Relaxed structures: P63/mmc InSe(0001) on P-3m1 Ge2As2Te5(0001)

1 cell of InSe(0001) on 1 of Ge2As2Te5(0001), with [1-210] along [11-20]; the film is strained by +2.1% and +2.1% in the plane and −1.2% along its normal. The learned potential PET-MAD placed the film on the substrate, for up to three pairs of terminations. DFT then relaxed up to 6 Å on each side of the interface, with the rest of the substrate held and the rest of the film rigid, and the same atoms of each slab alone.

The interface (4 As, 4 Ge, 6 In, 6 Se and 10 Te atoms), relaxed in r2SCAN+rVV10:
30
Lattice="4.111 0 0 -2.0555 3.5602 0 0 0 69.12" pbc="T T F"
Te 2.057 1.187 6.739
As 0.001 0.002 8.304
Te 0.004 2.375 10.13
Ge 2.055 1.187 11.828
Te 0 0 13.601
Ge 0 2.373 15.375
Te 2.055 1.187 17.076
As 0 0 18.942
Te 0 2.373 20.476
Te 2.055 1.187 23.611
As 0 0 25.146
Te 0 2.373 27.012
Ge 2.055 1.187 28.713
Te 0 0 30.486
Ge 0 2.373 32.26
Te 2.069 1.18 33.976
As 4.103 0.006 35.82
Te 0.008 2.371 37.356
Se 0.009 0.005 40.451
In 2.065 1.193 41.673
In 2.065 1.197 44.463
Se 0.009 0.011 45.676
Se 2.061 1.198 48.807
In 0.006 0.011 50.027
In 0.007 0.011 52.823
Se 2.062 1.197 54.046
Se 0.01 0.013 57.145
In 2.065 1.199 58.367
In 2.061 1.207 61.163
Se 0.005 0.02 62.387

The strained slab of P63/mmc InSe(0001) alone (6 In and 6 Se atoms), relaxed in r2SCAN+rVV10:
12
Lattice="4.111 0 0 -2.0555 3.5602 0 0 0 35.84" pbc="T T F"
Se 0.019 0.011 6.946
In 2.075 1.197 8.168
In 2.065 1.203 10.967
Se 0.009 0.016 12.184
Se 2.061 1.203 15.314
In 0.005 0.016 16.535
In 0.006 0.016 19.33
Se 2.062 1.203 20.553
Se 0.01 0.018 23.652
In 2.065 1.205 24.874
In 2.061 1.212 27.67
Se 0.005 0.026 28.894
